Relaxed structures from a DFT study of these cases:
- Re (P63/mmc)
- pseudomorphic Re on Rh(110)

They can include metastable forms and reference structures, such as a clean host or a free molecule. Learned potentials proposed many of the starting structures, and made any amorphous part.

Whole layers (ReRh11, net moment 1.1 μB), relaxed in r2SCAN+rVV10 with the first 3 atoms held:
12
Lattice="2.6787 0 0 0 3.7882 0 0 0 35.4" pbc="T T F"
Rh 0 0 2
Rh 1.339 1.894 3.339
Rh 0 0 4.679
Rh 1.339 1.894 6.029
Rh 0 0 7.349
Rh 1.339 1.894 8.672
Rh 0 0 10.03
Rh 1.339 1.894 11.379
Rh 0 0 12.696
Rh 1.339 1.894 14.061
Rh 0 0 15.533
Re 1.339 1.894 16.591

Whole layers (ReRh11), relaxed in PBEsol with the first 3 atoms held:
12
Lattice="2.673 0 0 0 3.7802 0 0 0 35.3253" pbc="T T F"
Rh 0 0 1.996
Rh 1.337 1.89 3.332
Rh 0 0 4.669
Rh 1.337 1.89 6.012
Rh 0 0 7.329
Rh 1.337 1.89 8.652
Rh 0 0 10.005
Rh 1.337 1.89 11.351
Rh 0 0 12.667
Rh 1.337 1.89 14.026
Rh 0 0 15.491
Re 1.337 1.89 16.554

Whole layers (ReRh11), relaxed in rev-vdW-DF2 with the first 3 atoms held:
12
Lattice="2.6953 0 0 0 3.8117 0 0 0 35.6195" pbc="T T F"
Rh 0 0 2.012
Rh 1.348 1.906 3.36
Rh 0 0 4.708
Rh 1.348 1.906 6.063
Rh 0 0 7.389
Rh 1.348 1.906 8.723
Rh 0 0 10.088
Rh 1.348 1.906 11.445
Rh 0 0 12.771
Rh 1.348 1.906 14.142
Rh 0 0 15.622
Re 1.348 1.906 16.687

Whole layers (ReRh11), relaxed in RPBE with the first 3 atoms held:
12
Lattice="2.725 0 0 0 3.8538 0 0 0 36.0131" pbc="T T F"
Rh 0 0 2.035
Rh 1.363 1.927 3.397
Rh 0 0 4.76
Rh 1.363 1.927 6.132
Rh 0 0 7.472
Rh 1.363 1.927 8.818
Rh 0 0 10.201
Rh 1.363 1.927 11.574
Rh 0 0 12.909
Rh 1.363 1.927 14.305
Rh 0 0 15.809
Re 1.363 1.927 16.856

Whole layers (Re2Rh11, net moment 1.2 μB), relaxed in r2SCAN+rVV10 with the first 3 atoms held:
13
Lattice="2.6787 0 0 0 3.7882 0 0 0 35.4" pbc="T T F"
Rh 0 0 2
Rh 1.339 1.894 3.339
Rh 0 0 4.679
Rh 1.339 1.894 6.03
Rh 0.001 0 7.337
Rh 1.343 1.894 8.684
Rh 0.003 0 10.024
Rh 1.342 1.894 11.355
Rh 0.008 0 12.72
Rh 1.348 1.894 14.057
Rh 2.667 0 15.434
Re 1.42 1.894 16.789
Re 2.446 0 18.061

Whole layers (Re2Rh11), relaxed in PBEsol with the first 3 atoms held:
13
Lattice="2.673 0 0 0 3.7802 0 0 0 35.3253" pbc="T T F"
Rh 0 0 1.996
Rh 1.337 1.89 3.332
Rh 0 0 4.669
Rh 1.336 1.89 6.013
Rh 2.672 0 7.319
Rh 1.337 1.89 8.662
Rh 2.672 0 9.998
Rh 1.335 1.89 11.328
Rh 0.002 0 12.689
Rh 1.338 1.89 14.024
Rh 2.657 0 15.396
Re 1.401 1.89 16.747
Re 2.481 0 18.014

Whole layers (Re2Rh11), relaxed in rev-vdW-DF2 with the first 3 atoms held:
13
Lattice="2.6953 0 0 0 3.8117 0 0 0 35.6195" pbc="T T F"
Rh 0 0 2.012
Rh 1.348 1.906 3.36
Rh 0 0 4.708
Rh 1.347 1.906 6.065
Rh 2.695 0 7.38
Rh 1.349 1.906 8.735
Rh 2.695 0 10.082
Rh 1.346 1.906 11.423
Rh 0.001 0 12.795
Rh 1.349 1.906 14.141
Rh 2.676 0 15.525
Re 1.418 1.906 16.886
Re 2.471 0 18.16

Whole layers (Re2Rh11), relaxed in RPBE with the first 3 atoms held:
13
Lattice="2.725 0 0 0 3.8538 0 0 0 36.0131" pbc="T T F"
Rh 0 0 2.035
Rh 1.363 1.927 3.397
Rh 0 0 4.76
Rh 1.362 1.927 6.134
Rh 2.725 0 7.461
Rh 1.364 1.927 8.831
Rh 2.725 0 10.194
Rh 1.361 1.927 11.549
Rh 0.002 0 12.937
Rh 1.365 1.927 14.298
Rh 2.704 0 15.698
Re 1.44 1.927 17.079
Re 2.488 0 18.337

Whole layers (Re2Rh11, net moment 1.2 μB), relaxed in r2SCAN+rVV10 with the first 3 atoms held:
13
Lattice="2.6787 0 0 0 3.7882 0 0 0 35.4" pbc="T T F"
Rh 0 0 2
Rh 1.339 1.894 3.339
Rh 0 0 4.679
Rh 1.339 1.894 6.029
Rh 2.678 0 7.336
Rh 1.338 1.894 8.682
Rh 2.677 0 10.02
Rh 1.337 1.894 11.355
Rh 2.675 0 12.718
Rh 1.334 1.894 14.063
Rh 2.673 0 15.43
Re 1.333 1.894 16.793
Re 2.673 0 18.035

Whole layers (Re2Rh11, net moment 1.1 μB), relaxed in r2SCAN+rVV10 with the first 3 atoms held:
13
Lattice="2.6787 0 0 0 3.7882 0 0 0 35.4" pbc="T T F"
Rh 0 0 2
Rh 1.339 1.894 3.339
Rh 0 0 4.679
Rh 1.339 1.894 6.032
Rh 0 0 7.341
Rh 1.339 1.894 8.685
Rh 0 0 10.029
Rh 1.339 1.894 11.354
Rh 0 0 12.712
Rh 1.339 1.894 14.041
Rh 0 0 15.451
Re 1.339 1.894 16.723
Re 1.339 0 18.222

Whole layers (Re2Rh11, net moment 1.3 μB), relaxed in r2SCAN+rVV10 with the first 3 atoms held:
13
Lattice="2.6787 0 0 0 3.7882 0 0 0 35.4" pbc="T T F"
Rh 0 0 2
Rh 1.339 1.894 3.339
Rh 0 0 4.679
Rh 1.339 1.894 6.031
Rh 0 0 7.335
Rh 1.339 1.894 8.69
Rh 0 0 10.026
Rh 1.339 1.894 11.36
Rh 0 0 12.697
Rh 1.339 1.894 14.103
Rh 0 0 15.295
Re 0 1.894 16.905
Re 1.339 0 17.988

Whole layers (Re2Rh11, net moment 1.3 μB), relaxed in r2SCAN+rVV10 with the first 3 atoms held:
13
Lattice="2.6787 0 0 0 3.7882 0 0 0 35.4" pbc="T T F"
Rh 0 0 2
Rh 1.339 1.894 3.339
Rh 0 0 4.679
Rh 1.339 1.894 6.033
Rh 0 0 7.337
Rh 1.339 1.894 8.696
Rh 0 0 10.031
Rh 1.339 1.894 11.359
Rh 0 0 12.707
Rh 1.339 1.894 14.064
Rh 0 0 15.306
Re 0 1.894 16.968
Re 0 0 18.417

Whole layers (Re2Rh11, net moment 1.2 μB), relaxed in r2SCAN+rVV10 with the first 3 atoms held:
13
Lattice="2.6787 0 0 0 3.7882 0 0 0 35.4" pbc="T T F"
Rh 0 0 2
Rh 1.339 1.894 3.339
Rh 0 0 4.679
Rh 1.34 1.894 6.03
Rh 0 0 7.337
Rh 1.337 1.894 8.684
Rh 2.678 0 10.023
Rh 1.34 1.894 11.355
Rh 2.675 0 12.719
Rh 1.336 1.894 14.056
Rh 0.018 0 15.433
Re 1.266 1.894 16.788
Re 0.242 0 18.06

Whole layers (Re3Rh11), relaxed in PBEsol with the first 3 atoms held:
14
Lattice="2.673 0 0 0 3.7802 0 0 0 35.3253" pbc="T T F"
Rh 0 0 1.996
Rh 1.337 1.89 3.332
Rh 0 0 4.669
Rh 1.337 1.89 6.014
Rh 0 0 7.321
Rh 1.337 1.89 8.665
Rh 0.001 0 9.998
Rh 1.337 1.89 11.329
Rh 0.001 0 12.686
Rh 1.337 1.89 14.015
Rh 0.001 0 15.398
Re 1.338 1.89 16.746
Re 0.002 0 18.164
Re 1.339 1.89 19.34

Whole layers (Re3Rh11), relaxed in rev-vdW-DF2 with the first 3 atoms held:
14
Lattice="2.6953 0 0 0 3.8117 0 0 0 35.6195" pbc="T T F"
Rh 0 0 2.012
Rh 1.348 1.906 3.36
Rh 0 0 4.708
Rh 1.348 1.906 6.065
Rh 0 0 7.382
Rh 1.348 1.906 8.737
Rh 0.001 0 10.081
Rh 1.349 1.906 11.423
Rh 0.001 0 12.792
Rh 1.349 1.906 14.133
Rh 0.002 0 15.527
Re 1.35 1.906 16.883
Re 0.002 0 18.306
Re 1.35 1.906 19.484

Whole layers (Re3Rh11), relaxed in RPBE with the first 3 atoms held:
14
Lattice="2.725 0 0 0 3.8538 0 0 0 36.0131" pbc="T T F"
Rh 0 0 2.035
Rh 1.363 1.927 3.397
Rh 0 0 4.76
Rh 1.363 1.927 6.134
Rh 0 0 7.463
Rh 1.363 1.927 8.834
Rh 0 0 10.192
Rh 1.363 1.927 11.549
Rh 0 0 12.934
Rh 1.363 1.927 14.289
Rh 0 0 15.703
Re 1.363 1.927 17.07
Re 0 0 18.497
Re 1.363 1.927 19.663

Whole layers (Re3Rh11, net moment 1.1 μB), relaxed in r2SCAN+rVV10 with the first 3 atoms held:
14
Lattice="2.6787 0 0 0 3.7882 0 0 0 35.4" pbc="T T F"
Rh 0 0 2
Rh 1.339 1.894 3.339
Rh 0 0 4.679
Rh 1.339 1.894 6.033
Rh 0 0 7.341
Rh 1.339 1.894 8.677
Rh 0 0 10.031
Rh 1.339 1.894 11.347
Rh 0 0 12.704
Rh 1.339 1.894 14.057
Rh 0 0 15.508
Re 1.339 1.894 16.655
Re 1.339 0 18.363
Re 1.339 1.894 19.768

Whole layers (Re3Rh11, net moment 1.1 μB), relaxed in r2SCAN+rVV10 with the first 3 atoms held:
14
Lattice="2.6787 0 0 0 3.7882 0 0 0 35.4" pbc="T T F"
Rh 0 0 2
Rh 1.339 1.894 3.339
Rh 0 0 4.679
Rh 1.339 1.894 6.03
Rh 0 0 7.338
Rh 1.339 1.894 8.687
Rh 0 0 10.022
Rh 1.339 1.894 11.354
Rh 0 0 12.716
Rh 1.339 1.894 14.048
Rh 0 0 15.435
Re 1.34 1.894 16.786
Re 2.677 0 18.202
Re 1.34 1.894 19.374

Whole layers (Re3Rh11, net moment 1.3 μB), relaxed in r2SCAN+rVV10 with the first 3 atoms held:
14
Lattice="2.6787 0 0 0 3.7882 0 0 0 35.4" pbc="T T F"
Rh 0 0 2
Rh 1.339 1.894 3.339
Rh 0 0 4.679
Rh 1.339 1.894 6.032
Rh 0 0 7.342
Rh 1.339 1.894 8.692
Rh 0 0 10.028
Rh 1.339 1.894 11.366
Rh 0 0 12.691
Rh 1.339 1.894 14.091
Rh 0 0 15.302
Re 0 1.894 16.899
Re 1.339 0 17.929
Re 1.339 1.894 19.463

Whole layers (Re3Rh11, net moment 1.2 μB), relaxed in r2SCAN+rVV10 with the first 3 atoms held:
14
Lattice="2.6787 0 0 0 3.7882 0 0 0 35.4" pbc="T T F"
Rh 0 0 2
Rh 1.339 1.894 3.339
Rh 0 0 4.679
Rh 1.339 1.894 6.03
Rh 0 0 7.335
Rh 1.339 1.894 8.69
Rh 0 0 10.022
Rh 1.339 1.894 11.359
Rh 0 0 12.698
Rh 1.339 1.894 14.075
Rh 0 0 15.324
Re 0 1.894 16.865
Re 0 0 18.532
Re 1.339 1.894 19.521

Whole layers (Re3Rh11, net moment 1.2 μB), relaxed in r2SCAN+rVV10 with the first 3 atoms held:
14
Lattice="2.6787 0 0 0 3.7882 0 0 0 35.4" pbc="T T F"
Rh 0 0 2
Rh 1.339 1.894 3.339
Rh 0 0 4.679
Rh 1.339 1.894 6.031
Rh 0 0 7.341
Rh 1.339 1.894 8.691
Rh 0 0 10.02
Rh 1.339 1.894 11.37
Rh 0 0 12.69
Rh 1.339 1.894 14.076
Rh 0 0 15.361
Re 0 1.894 16.857
Re 0 0 18.576
Re 0 1.894 19.969

Whole layers (ReRh11, net moment 1.2 μB), relaxed in r2SCAN+rVV10 with the first 3 atoms held:
12
Lattice="2.6787 0 0 0 3.7882 0 0 0 35.4" pbc="T T F"
Rh 0 0 2
Rh 1.339 1.894 3.339
Rh 0 0 4.679
Rh 1.339 1.894 6.03
Rh 0 0 7.34
Rh 1.339 1.894 8.684
Rh 0 0 10.034
Rh 1.339 1.894 11.383
Rh 0 0 12.717
Rh 1.339 1.894 14.103
Re 0 0 15.37
Rh 1.339 1.894 16.663

Whole layers (ReRh11), relaxed in PBEsol with the first 3 atoms held:
12
Lattice="2.673 0 0 0 3.7802 0 0 0 35.3253" pbc="T T F"
Rh 0 0 1.996
Rh 1.337 1.89 3.332
Rh 0 0 4.669
Rh 1.337 1.89 6.012
Rh 0 0 7.32
Rh 1.337 1.89 8.661
Rh 0 0 10.006
Rh 1.337 1.89 11.354
Rh 0 0 12.684
Rh 1.337 1.89 14.062
Re 0 0 15.34
Rh 1.337 1.89 16.62

Whole layers (ReRh11), relaxed in rev-vdW-DF2 with the first 3 atoms held:
12
Lattice="2.6953 0 0 0 3.8117 0 0 0 35.6195" pbc="T T F"
Rh 0 0 2.012
Rh 1.348 1.906 3.36
Rh 0 0 4.708
Rh 1.348 1.906 6.065
Rh 0 0 7.382
Rh 1.348 1.906 8.736
Rh 0 0 10.093
Rh 1.348 1.906 11.45
Rh 0 0 12.793
Rh 1.348 1.906 14.185
Re 0 0 15.462
Rh 1.348 1.906 16.762

Whole layers (ReRh11), relaxed in RPBE with the first 3 atoms held:
12
Lattice="2.725 0 0 0 3.8538 0 0 0 36.0131" pbc="T T F"
Rh 0 0 2.035
Rh 1.363 1.927 3.397
Rh 0 0 4.76
Rh 1.363 1.927 6.133
Rh 0 0 7.462
Rh 1.363 1.927 8.83
Rh 0 0 10.204
Rh 1.363 1.927 11.574
Rh 0 0 12.935
Rh 1.363 1.927 14.346
Re 0 0 15.619
Rh 1.363 1.927 16.935
